Relaxed structures from a DFT study of Al on C's site in C (Fd-3m)

They can include metastable forms and reference structures, such as a clean host or a free molecule. Learned potentials proposed many of the starting structures, and made any amorphous part.

A periodic cell (AlC255, charge +1, net moment 2 μB), relaxed in DD-r2SCAN (17.3% exact exchange):
256
Lattice="-7.0916 7.0916 7.0916 7.0916 -7.0916 7.0916 7.0916 7.0916 -7.0916" pbc="T T T"
C 6.201 6.205 -6.202
C 7.086 5.321 -5.318
C 5.317 7.091 -5.316
C 6.202 4.433 -4.432
C 4.431 6.205 -4.43
C 3.547 3.546 -3.545
C 7.087 3.546 -3.546
C 5.317 5.318 -3.546
C 3.547 7.094 -3.545
C 2.663 2.66 -2.658
C 9.732 2.661 -2.657
C 4.432 4.431 -2.66
C 7.971 4.435 -2.661
C 2.665 6.211 -2.657
C 6.203 6.205 -2.661
C 4.433 7.979 -2.659
C 2.659 9.75 -2.66
C 3.547 1.773 -1.773
C 7.087 1.772 -1.772
C 5.318 3.541 -1.777
C 8.857 3.547 -1.771
C 1.782 3.55 -1.768
C 3.548 5.32 -1.774
C 7.089 5.316 -1.777
C 1.774 7.095 -1.773
C 5.318 7.091 -1.775
C 3.545 8.865 -1.774
C 10.601 1.767 -1.737
C 2.661 0.888 -0.886
C 6.202 0.886 -0.886
C 9.714 0.88 -0.85
C 0.912 2.669 -0.858
C 4.432 2.658 -0.887
C 7.971 2.657 -0.884
C 2.666 4.436 -0.882
C 6.204 4.422 -0.896
C 0.89 6.214 -0.881
C 4.434 6.202 -0.89
C 2.658 7.98 -0.889
C -0.001 -0.001 0.004
C 3.545 0.003 -0.002
C 7.086 0 0.003
C 10.63 -0.005 0.013
C 1.783 1.773 0.011
C 5.317 1.773 0
C 8.848 1.772 0.016
C 3.548 3.545 0.002
C 7.089 3.541 -0.002
C 0.003 3.552 0.013
C 1.774 5.321 0.003
C 5.322 5.301 -0.017
C -0.002 7.096 0.003
C 3.546 7.091 -0.003
C 1.761 8.864 -0.01
C 2.653 -0.878 0.882
C 6.201 -0.884 0.886
C 9.745 -0.891 0.896
C 0.886 0.889 0.89
C 4.431 0.888 0.886
C 7.968 0.885 0.896
C 11.52 0.885 0.894
C -0.886 2.662 0.894
C 2.665 2.661 0.893
C 6.203 2.657 0.887
C 9.748 2.657 0.893
C 0.89 4.437 0.896
C 4.434 4.428 0.884
C 7.981 4.424 0.883
C -0.886 6.215 0.896
C 2.662 6.207 0.889
C 6.208 6.172 0.853
C 0.882 7.981 0.886
C 4.439 7.974 0.877
C 2.631 9.76 0.86
C 0.877 11.529 0.882
C 5.343 7.049 1.73
C 3.538 -1.76 1.769
C 7.091 -1.77 1.773
C 10.637 -1.775 1.777
C 1.769 0.004 1.774
C 5.317 0.003 1.773
C 8.861 0 1.777
C -0.001 1.774 1.776
C 3.547 1.773 1.776
C 7.087 1.772 1.777
C 10.636 1.772 1.777
C -1.773 3.546 1.777
C 1.774 3.545 1.777
C 5.318 3.543 1.772
C 8.866 3.541 1.774
C -0.002 5.321 1.777
C 3.546 5.315 1.773
C 7.099 5.304 1.765
C -1.773 7.095 1.777
C 1.769 7.091 1.773
C -0.004 8.865 1.773
C 3.522 8.868 1.751
C -1.774 10.635 1.776
C 1.759 10.644 1.769
C 6.338 7.844 2.525
C 9.752 -2.66 2.662
C 2.623 -2.624 2.653
C 6.202 -2.647 2.661
C 0.876 -0.877 2.659
C 4.429 -0.879 2.658
C 7.977 -0.884 2.663
C -0.889 0.888 2.661
C 2.658 0.889 2.66
C 6.203 0.888 2.661
C 9.75 0.886 2.662
C -2.658 2.657 2.662
C 0.886 2.659 2.662
C 4.433 2.659 2.66
C 7.977 2.657 2.66
C -0.887 4.433 2.662
C 2.658 4.43 2.662
C 6.208 4.426 2.656
C -2.658 6.205 2.661
C 0.882 6.205 2.663
C 4.439 6.195 2.656
C -0.889 7.98 2.661
C 2.646 7.98 2.661
C -2.66 9.75 2.66
C 0.878 9.753 2.658
C 3.509 -3.51 3.54
C 1.756 -1.757 3.546
C 5.317 -1.765 3.547
C 8.874 -1.762 3.546
C -0.005 0.004 3.546
C 3.544 0.003 3.545
C 7.091 0.003 3.547
C -1.774 1.773 3.546
C 1.772 1.773 3.546
C 5.318 1.773 3.546
C 8.864 1.773 3.547
C -3.542 3.541 3.546
C -0.003 3.543 3.547
C 3.545 3.544 3.546
C 7.091 3.543 3.545
C -1.774 5.319 3.547
C 1.761 5.308 3.546
C 5.319 5.312 3.544
C -3.544 7.091 3.545
C -0.004 7.091 3.547
C -1.774 8.864 3.546
C 1.763 8.865 3.547
C 7.113 -3.523 3.55
C 3.522 7.069 3.55
C 4.43 -2.642 4.434
C 8.003 -2.632 4.442
C 2.656 -0.881 4.43
C 6.206 -0.879 4.435
C 0.886 0.887 4.431
C 4.433 0.889 4.431
C 7.977 0.888 4.433
C -0.888 2.658 4.432
C 2.659 2.658 4.432
C 6.204 2.659 4.431
C -2.659 4.431 4.432
C 0.879 4.426 4.434
C 4.431 4.427 4.433
C 7.98 4.428 4.429
C -4.429 6.202 4.429
C -0.889 6.205 4.433
C 2.631 6.179 4.442
C 6.208 6.196 4.425
C -2.66 7.979 4.431
C 0.878 7.976 4.435
C -0.89 9.749 4.431
C 6.34 -4.271 4.594
C 4.27 7.842 4.594
C 7.113 -5.315 5.342
C 3.543 -1.767 5.321
C 7.095 -1.76 5.326
C 1.774 0.001 5.315
C 5.318 0.003 5.32
C 0 1.772 5.316
C 3.549 1.772 5.314
C 7.088 1.773 5.317
C -1.774 3.546 5.317
C 1.77 3.543 5.318
C 5.317 3.544 5.319
C 8.862 3.545 5.316
C -3.546 5.32 5.316
C -0.004 5.316 5.319
C 3.54 5.308 5.323
C 7.091 5.315 5.318
C -5.317 7.091 5.318
C -1.774 7.094 5.317
C 1.759 7.087 5.326
C 5.314 7.069 5.342
C 5.324 -3.51 5.355
C 6.202 -6.204 6.218
C 4.43 -4.431 6.223
C 2.659 -2.66 6.205
C 6.21 -2.624 6.241
C 0.889 -0.891 6.197
C 4.433 -0.881 6.208
C -0.884 0.883 6.199
C 2.668 0.887 6.196
C 6.204 0.889 6.206
C -2.661 2.66 6.201
C 0.888 2.656 6.202
C 4.432 2.658 6.205
C 7.971 2.661 6.199
C -4.438 4.436 6.198
C -0.889 4.432 6.203
C 2.654 4.425 6.21
C 6.202 4.43 6.205
C -2.662 6.211 6.199
C 0.877 6.2 6.211
C 4.422 6.179 6.233
C 5.317 -5.318 7.1
C 3.543 -3.544 7.098
C 1.774 -1.776 7.089
C 5.318 -1.757 7.108
C 0.007 -0.008 7.077
C 3.549 0.001 7.089
C -1.772 1.771 7.085
C 1.789 1.769 7.074
C 5.318 1.773 7.092
C 0 3.545 7.089
C 3.546 3.543 7.094
C 7.087 3.545 7.09
C -3.551 3.55 7.082
C -5.322 5.321 7.09
C -1.774 5.33 7.081
C 1.77 5.316 7.094
C 5.318 5.308 7.103
C 0.919 0.883 7.945
C 4.433 -2.657 7.984
C 2.667 -0.891 7.974
C 4.433 0.887 7.978
C -0.884 2.651 7.969
C 2.662 2.656 7.976
C 6.202 2.659 7.978
C 0.883 4.429 7.98
C 4.43 4.426 7.985
C -2.67 4.46 7.952
C 0.042 1.747 8.822
C -1.778 3.569 8.842
C 3.549 -1.776 8.866
C 1.787 -0.008 8.857
C 3.548 1.772 8.864
C 1.775 3.545 8.864
C -2.822 2.82 9.615
C 0.919 -0.92 9.748
C 2.664 0.883 9.748
C 0.895 2.651 9.748
C 2.668 -2.669 9.752
C 1.789 -1.791 10.634
C 0.042 -0.043 10.612
Al -1.761 1.76 10.625
C 1.778 1.771 10.636
C 0.895 0.883 11.516
C 0.883 -0.885 13.294

A periodic cell (AlC255, net moment 1 μB), relaxed in DD-r2SCAN (17.3% exact exchange):
256
Lattice="-7.0916 7.0916 7.0916 7.0916 -7.0916 7.0916 7.0916 7.0916 -7.0916" pbc="T T T"
C 7.088 5.321 -5.321
C 5.317 7.09 -5.314
C 6.197 4.436 -4.435
C 4.428 6.202 -4.427
C 7.078 3.553 -3.551
C 3.544 3.541 -3.541
C 5.313 5.321 -3.544
C 3.543 7.091 -3.542
C 9.626 2.812 -2.783
C 2.66 2.657 -2.657
C 6.2 2.662 -2.66
C 4.429 4.432 -2.658
C 7.943 4.466 -2.659
C 2.658 6.204 -2.657
C 6.194 6.215 -2.658
C 4.429 7.98 -2.657
C 2.66 9.749 -2.657
C 3.545 1.773 -1.773
C 7.086 1.774 -1.771
C 1.774 3.546 -1.772
C 5.315 3.546 -1.773
C 8.822 3.588 -1.794
C 3.544 5.319 -1.772
C 7.073 5.336 -1.776
C 1.774 7.094 -1.772
C 5.313 7.096 -1.773
C 3.544 8.864 -1.772
C 1.776 10.633 -1.773
C 2.66 0.888 -0.888
C 6.2 0.885 -0.884
C 0.891 2.66 -0.886
C 4.43 2.658 -0.887
C 7.967 2.659 -0.886
C 2.66 4.432 -0.886
C 6.199 4.435 -0.888
C 0.892 6.212 -0.884
C 4.43 6.206 -0.887
C 2.659 7.979 -0.886
C 0.886 9.75 -0.887
C 4.43 9.75 -0.887
C 9.626 0.762 -0.733
C 0.003 -0.001 0
C 3.544 0.005 -0.004
C 7.078 -0.005 0.008
C 10.614 -0.041 0.042
C 1.774 1.774 0
C 5.315 1.772 0.001
C 8.822 1.751 0.042
C 0.009 3.55 0.005
C 3.545 3.542 -0.003
C 7.087 3.545 0
C 1.775 5.321 0
C 5.317 5.317 -0.003
C 0.001 7.095 0
C 3.545 7.092 -0.001
C 1.772 8.865 -0.001
C 2.659 -0.877 0.877
C 6.197 -0.89 0.89
C 9.749 -0.92 0.921
C 13.294 -0.886 0.885
C 0.889 0.888 0.887
C 4.429 0.888 0.886
C 7.943 0.886 0.921
C 11.516 0.88 0.9
C -0.86 2.666 0.914
C 2.66 2.659 0.887
C 6.199 2.657 0.889
C 9.743 2.653 0.9
C 0.893 4.437 0.891
C 4.431 4.425 0.88
C 7.977 4.43 0.885
C -0.883 6.213 0.891
C 2.661 6.205 0.885
C 6.207 6.202 0.88
C 0.885 7.981 0.885
C 4.433 7.977 0.883
C 2.657 9.753 0.883
C 0.882 11.527 0.88
C 3.541 -1.755 1.756
C 7.088 -1.776 1.776
C 10.633 -1.791 1.791
C 1.772 0.004 1.77
C 5.313 0.001 1.776
C 8.856 -0.008 1.788
C 0.01 1.772 1.784
C 3.544 1.773 1.773
C 7.073 1.769 1.791
C 10.635 1.771 1.78
C -1.77 3.55 1.784
C 1.775 3.546 1.776
C 5.317 3.542 1.771
C 8.862 3.545 1.777
C 0.002 5.322 1.776
C 3.548 5.306 1.761
C 7.093 5.316 1.771
C -1.774 7.095 1.776
C 1.774 7.094 1.773
C 5.325 7.086 1.761
C -0.014 8.868 1.761
C 3.546 8.866 1.768
C 1.766 10.645 1.761
C 2.658 -2.625 2.626
C 4.434 6.18 2.635
C 0.86 9.754 2.635
C 6.202 -2.661 2.66
C 9.75 -2.67 2.67
C 0.881 -0.878 2.656
C 4.428 -0.882 2.657
C 7.973 -0.891 2.668
C -0.888 0.888 2.663
C 2.658 0.889 2.659
C 6.194 0.887 2.67
C 9.746 0.883 2.667
C -2.66 2.66 2.665
C 0.892 2.661 2.666
C 4.43 2.658 2.66
C 7.974 2.656 2.665
C -0.883 4.437 2.667
C 2.661 4.431 2.659
C 6.207 4.425 2.657
C -2.659 6.212 2.666
C 0.889 6.209 2.663
C -0.889 7.981 2.659
C 2.662 7.982 2.656
C -2.662 9.75 2.66
C 4.431 9.751 2.65
C 3.523 -3.504 3.505
C 7.094 -3.546 3.545
C 1.764 -1.759 3.539
C 5.317 -1.769 3.545
C -0.004 0.004 3.546
C 3.543 0.003 3.545
C -1.774 1.774 3.549
C 1.774 1.774 3.549
C 8.863 1.772 3.549
C -3.546 3.546 3.549
C 0.001 3.546 3.55
C 3.545 3.544 3.546
C 7.093 3.542 3.547
C -1.774 5.321 3.55
C 1.774 5.319 3.548
C 5.325 5.306 3.541
C -3.546 7.094 3.549
C -0.001 7.094 3.548
C 3.566 7.063 3.518
C -1.776 8.865 3.546
C 1.743 8.886 3.518
C 8.863 -1.776 3.551
C 7.087 0 3.551
C 5.313 1.772 3.551
C 4.584 7.854 4.309
C 7.98 -2.659 4.434
C 4.425 -2.647 4.426
C 2.655 -0.88 4.429
C 6.204 -0.883 4.434
C 0.885 0.889 4.433
C 4.429 0.888 4.434
C 7.976 0.886 4.435
C -0.888 2.659 4.434
C 2.659 2.659 4.434
C 6.203 2.658 4.434
C -2.661 4.432 4.434
C 0.885 4.431 4.435
C 4.433 4.428 4.431
C 7.987 4.422 4.433
C -4.431 6.204 4.433
C -0.889 6.205 4.435
C 2.662 6.201 4.437
C 6.238 6.172 4.432
C -2.661 7.979 4.434
C 0.881 7.982 4.437
C 5.339 -3.525 5.317
C 3.543 -1.766 5.317
C 7.101 -1.762 5.318
C 1.771 0.003 5.318
C 5.317 0.002 5.32
C -0.001 1.773 5.319
C 3.544 1.773 5.319
C 7.09 1.773 5.32
C -1.777 3.542 5.32
C 1.772 3.544 5.32
C 5.318 3.544 5.319
C -3.547 5.319 5.319
C -0.014 5.306 5.323
C 3.546 5.314 5.32
C 7.108 5.301 5.315
C -5.317 7.091 5.318
C -1.776 7.092 5.32
C 1.743 7.063 5.341
C 5.359 7.051 5.297
Al 3.53 8.85 5.305
C 2.652 -2.647 6.199
C 6.231 -2.632 6.212
C 0.882 -0.882 6.202
C 4.431 -0.881 6.206
C -0.888 0.888 6.204
C 2.66 0.888 6.203
C 6.204 0.888 6.206
C 0.886 2.658 6.205
C 4.43 2.658 6.204
C -4.432 4.432 6.204
C -0.895 4.425 6.205
C 2.657 4.428 6.208
C 6.206 4.428 6.204
C -6.202 6.202 6.202
C -2.662 6.206 6.205
C 0.86 6.18 6.208
C 4.431 6.196 6.205
C 4.593 -4.27 6.368
C 5.339 -5.321 7.113
C 3.542 -3.525 7.113
C 1.77 -1.769 7.092
C 5.322 -1.762 7.096
C 0.001 0.001 7.088
C 3.545 0.002 7.092
C -1.774 1.772 7.09
C 1.776 1.772 7.087
C 5.314 1.774 7.089
C -3.548 3.546 7.09
C -0.003 3.542 7.091
C 3.544 3.544 7.092
C 7.088 3.545 7.089
C -5.319 5.321 7.088
C -1.778 5.317 7.091
C 1.766 5.306 7.099
C 5.317 5.315 7.092
C 4.438 -2.632 8.006
C 2.659 -0.883 7.979
C 0.895 0.887 7.968
C 4.431 0.888 7.978
C -0.885 2.657 7.974
C 2.659 2.658 7.978
C 6.197 2.659 7.971
C -2.663 4.435 7.974
C 0.882 4.425 7.982
C 4.429 4.428 7.981
C 0.016 1.769 8.847
C 3.544 -1.762 8.876
C 1.776 0 8.862
C 3.545 1.773 8.865
C -1.775 3.545 8.861
C 1.773 3.542 8.867
C 5.314 3.545 8.863
C 0.893 -0.891 9.747
C -0.854 0.886 9.718
C 0.89 2.656 9.748
C 2.659 -2.659 9.755
C 2.66 0.886 9.751
C 1.776 -1.776 10.638
C 0.013 -0.008 10.63
C -1.732 1.751 10.597
C 1.775 1.772 10.637
C 0.892 0.883 11.521
C -0.875 2.653 11.518
C 0.006 1.771 12.409
C -0.875 0.88 13.291

A periodic cell (AlC255, charge -1), relaxed in DD-r2SCAN (17.3% exact exchange):
256
Lattice="-7.0916 7.0916 7.0916 7.0916 -7.0916 7.0916 7.0916 7.0916 -7.0916" pbc="T T T"
C 7.087 5.322 -5.321
C 5.316 7.093 -5.317
C 6.197 4.435 -4.435
C 4.429 6.203 -4.428
C 7.078 3.552 -3.552
C 3.543 3.542 -3.541
C 5.314 5.322 -3.545
C 3.544 7.092 -3.544
C 9.617 2.792 -2.791
C 2.659 2.658 -2.657
C 6.2 2.661 -2.661
C 4.43 4.432 -2.658
C 7.947 4.462 -2.657
C 2.659 6.206 -2.658
C 6.195 6.214 -2.658
C 4.429 7.98 -2.658
C 2.66 9.749 -2.658
C 3.545 1.773 -1.772
C 7.086 1.773 -1.772
Al 10.636 1.773 -1.772
C 1.773 3.546 -1.772
C 5.316 3.546 -1.773
C 8.829 3.58 -1.795
C 3.545 5.319 -1.772
C 7.074 5.335 -1.776
C 1.776 7.096 -1.771
C 5.313 7.096 -1.774
C 3.545 8.865 -1.772
C 1.776 10.633 -1.774
C 2.659 0.888 -0.888
C 6.2 0.885 -0.884
C 0.889 2.661 -0.884
C 4.43 2.658 -0.888
C 7.97 2.658 -0.887
C 2.659 4.432 -0.887
C 6.201 4.434 -0.888
C 0.894 6.214 -0.887
C 4.43 6.206 -0.887
C 2.66 7.98 -0.887
C 4.429 9.749 -0.887
C 9.618 0.754 -0.754
C 0 0.002 -0.001
C 3.543 0.004 -0.004
C 7.078 -0.006 0.007
C 10.614 -0.034 0.035
C 1.773 1.774 0.001
C 5.316 1.772 0.001
C 8.829 1.751 0.035
C 3.546 3.542 -0.004
C 7.089 3.544 -0.001
C 0.011 3.552 0.007
C 1.776 5.322 0
C 5.317 5.316 -0.004
C 0.002 7.096 0
C 3.546 7.092 -0.001
C 1.772 8.865 -0.001
C 5.318 8.864 -0.001
C 3.544 10.638 -0.001
C 2.659 -0.877 0.878
C 6.197 -0.89 0.89
C 9.751 -0.916 0.916
C 13.293 -0.884 0.885
C 0.889 0.889 0.889
C 4.43 0.887 0.887
C 7.947 0.888 0.916
C 11.521 0.888 0.894
C -0.858 2.658 0.916
C 2.659 2.659 0.887
C 6.201 2.657 0.889
C 9.751 2.658 0.894
C 0.892 4.435 0.89
C 4.43 4.423 0.878
C 7.979 4.43 0.885
C -0.884 6.212 0.89
C 2.66 6.203 0.884
C 6.207 6.202 0.88
C 0.883 7.98 0.884
C 4.433 7.976 0.883
C 2.656 9.753 0.883
C 0.882 11.527 0.88
C 3.541 -1.757 1.757
C 7.087 -1.776 1.776
C 10.632 -1.789 1.789
C 1.772 0.004 1.771
C 5.314 0 1.776
C 8.857 -0.006 1.785
C 0.015 1.777 1.789
C 3.545 1.773 1.773
C 7.074 1.769 1.789
C 10.636 1.773 1.777
C 1.776 3.546 1.776
C 5.317 3.542 1.771
C 8.865 3.544 1.775
C -1.768 3.552 1.785
C 0.002 5.322 1.776
C 3.548 5.303 1.757
C 7.093 5.316 1.77
C -1.774 7.096 1.776
C 1.773 7.093 1.772
C 5.324 7.085 1.761
C -0.017 8.868 1.757
C 3.545 8.865 1.769
C 1.766 10.644 1.761
C 2.66 -2.63 2.63
C 4.43 6.176 2.63
C 0.856 9.749 2.63
C 6.202 -2.661 2.662
C 9.75 -2.668 2.669
C 0.882 -0.88 2.657
C 4.429 -0.883 2.658
C 7.974 -0.89 2.666
C -0.886 0.889 2.663
C 2.659 0.888 2.66
C 6.195 0.887 2.669
C 9.748 0.885 2.664
C -2.659 2.661 2.664
C 0.894 2.659 2.669
C 4.43 2.658 2.66
C 7.975 2.657 2.663
C -0.884 4.435 2.666
C 2.66 4.429 2.658
C 6.207 4.426 2.657
C -2.661 6.214 2.669
C 0.887 6.207 2.662
C -0.891 7.98 2.658
C 2.659 7.979 2.653
C 4.43 9.75 2.653
C 3.522 -3.512 3.512
C 7.092 -3.547 3.548
C 1.766 -1.761 3.54
C 5.316 -1.771 3.548
C -0.004 0.004 3.547
C 3.544 0.002 3.546
C -1.774 1.774 3.548
C 8.863 1.772 3.548
C -3.546 3.546 3.548
C 3.546 3.544 3.546
C 7.093 3.542 3.547
C 1.773 5.317 3.548
C 5.324 5.307 3.54
C -0.003 7.093 3.548
C 3.567 7.057 3.512
C -1.776 8.865 3.546
C 1.737 8.887 3.512
C 8.864 -1.776 3.55
C 7.088 0 3.55
C 1.776 1.774 3.551
C 5.313 1.772 3.551
C 0.002 3.546 3.55
C -1.774 5.322 3.55
C -3.546 7.096 3.551
C 4.563 7.846 4.3
C 6.211 -4.433 4.434
C 4.43 -2.653 4.434
C 7.98 -2.658 4.435
C 2.656 -0.882 4.431
C 6.206 -0.883 4.435
C 0.886 0.888 4.433
C 4.429 0.887 4.434
C 7.977 0.887 4.434
C -0.888 2.659 4.434
C 2.66 2.658 4.434
C 6.204 2.658 4.433
C -2.661 4.432 4.434
C 0.883 4.429 4.435
C 4.433 4.428 4.431
C 7.986 4.423 4.433
C -4.432 6.206 4.433
C -0.891 6.203 4.435
C 2.659 6.199 4.434
C 6.234 6.176 4.434
C -2.662 7.98 4.434
C 0.879 7.979 4.434
C 7.094 -5.319 5.319
C 5.352 -3.512 5.341
C 3.545 -1.769 5.319
C 7.106 -1.757 5.323
C 1.772 0.002 5.318
C 5.318 0.002 5.32
C -0.001 1.773 5.319
C 3.545 1.773 5.319
C 7.09 1.773 5.319
C -1.778 3.542 5.32
C 1.772 3.544 5.32
C 5.318 3.544 5.318
C -3.547 5.319 5.319
C -0.017 5.303 5.323
C 3.545 5.315 5.319
C 7.106 5.303 5.315
C -5.318 7.092 5.318
C -1.776 7.092 5.32
C 1.737 7.057 5.341
C 5.352 7.057 5.297
C 6.211 -6.204 6.204
C 2.659 -2.653 6.204
C 6.234 -2.63 6.204
C 0.883 -0.883 6.204
C 4.433 -0.882 6.207
C -0.888 0.887 6.204
C 2.66 0.887 6.204
C 6.204 0.888 6.205
C 0.886 2.658 6.205
C 4.429 2.658 6.204
C 7.977 2.659 6.204
C -4.433 4.432 6.204
C -0.897 4.423 6.205
C 2.656 4.428 6.207
C 6.206 4.429 6.204
C -6.203 6.203 6.204
C -2.662 6.206 6.205
C 0.856 6.176 6.204
C 4.43 6.199 6.204
C 4.563 -4.3 6.338
C 5.352 -5.297 7.126
C 3.567 -3.512 7.126
C 1.773 -1.771 7.091
C 5.324 -1.761 7.098
C 0.002 0 7.088
C 3.546 0.002 7.092
C 1.776 1.772 7.088
C 5.313 1.774 7.088
C -0.004 3.542 7.092
C 3.544 3.544 7.092
C 7.088 3.546 7.088
C -5.32 5.322 7.088
C -1.778 5.316 7.092
C 1.766 5.307 7.098
C 5.316 5.317 7.091
C 4.429 -2.63 8.008
C 2.66 -0.883 7.98
C 0.894 0.887 7.97
C 4.43 0.888 7.978
C -0.886 2.657 7.975
C 2.659 2.658 7.978
C 6.195 2.659 7.97
C -2.663 4.434 7.975
C 0.882 4.426 7.982
C 4.429 4.429 7.98
C 0.015 1.769 8.849
C 3.548 -1.757 8.881
C 1.776 0 8.862
C 3.545 1.773 8.865
C -1.776 3.544 8.863
C 1.772 3.542 8.868
C 5.314 3.546 8.862
C 0.892 -0.89 9.748
C -0.858 0.888 9.722
C 0.889 2.657 9.75
C 2.66 -2.658 9.755
C 2.659 0.887 9.752
C 4.43 2.659 9.752
C 1.776 -1.776 10.638
C 0.011 -0.006 10.632
C -1.74 1.751 10.604
C 1.773 1.772 10.638
C 0.889 0.885 11.523
